Relaxed structures: WSSe on WSeTe

In the stack, the two sheets are strained by up to about 3% to share a cell.

The stack (S13Se25Te12W25), relaxed in r2SCAN+rVV10:
75
Lattice="11.7611 0 0 -5.8805 10.1854 0 0 0 24.4865" pbc="T T F"
Se 1.96 0 6.99
Se 7.84 0 6.991
Se -0.98 1.697 6.99
Se 4.901 1.697 6.991
Se 1.96 3.396 6.991
Se 7.841 3.395 6.991
Se -0.98 5.093 6.991
Se 4.9 5.093 6.991
Se -3.92 6.79 6.99
Se 1.96 6.79 6.991
Se -0.98 8.488 6.991
Se 4.901 8.488 6.99
W -0.001 0 8.612
W 5.881 0.001 8.614
W 2.94 1.699 8.613
W 8.82 1.697 8.613
W -0.001 3.395 8.614
W 5.881 3.395 8.613
W -2.94 5.092 8.614
W 2.94 5.093 8.614
W 0 6.79 8.614
W 5.881 6.789 8.613
W -2.939 8.488 8.613
W 2.94 8.487 8.613
Te 1.959 0.002 10.477
Te 7.84 -0.001 10.483
Te 4.9 1.7 10.483
Te 10.778 1.697 10.48
Te 1.958 3.396 10.483
Te 7.841 3.394 10.484
Te -0.98 5.093 10.484
Te 4.903 5.091 10.483
Te -3.917 6.791 10.48
Te 1.961 6.789 10.484
Te -0.979 8.491 10.482
Te 4.901 8.485 10.478
Se 5.287 0.428 14.262
Se 8.454 1.216 14.263
Se -0.139 2 14.266
Se 3.026 2.781 14.263
Se 6.189 3.565 14.261
Se -2.404 4.349 14.262
Se 0.763 5.133 14.261
Se 3.927 5.918 14.263
Se 7.092 6.699 14.267
Se -1.5 7.48 14.264
Se 1.667 8.266 14.262
Se 4.833 9.052 14.268
Se -3.76 9.831 14.269
W 0.31 0.17 15.958
W 3.477 0.953 15.957
W 6.643 1.737 15.956
W 9.81 2.522 15.957
W 1.216 3.304 15.956
W 4.381 4.088 15.956
W 7.548 4.87 15.956
W -1.048 5.654 15.956
W 2.12 6.438 15.956
W 5.284 7.222 15.958
W -3.309 8.004 15.958
W -0.143 8.788 15.956
W 3.023 9.572 15.957
S 5.287 0.431 17.478
S 8.452 1.214 17.478
S -0.143 1.998 17.479
S 3.024 2.783 17.479
S 6.19 3.565 17.479
S -2.404 4.349 17.48
S 0.763 5.133 17.478
S 3.928 5.916 17.478
S 7.094 6.699 17.479
S -1.499 7.482 17.479
S 1.667 8.266 17.477
S 4.832 9.049 17.479
S -3.761 9.832 17.48
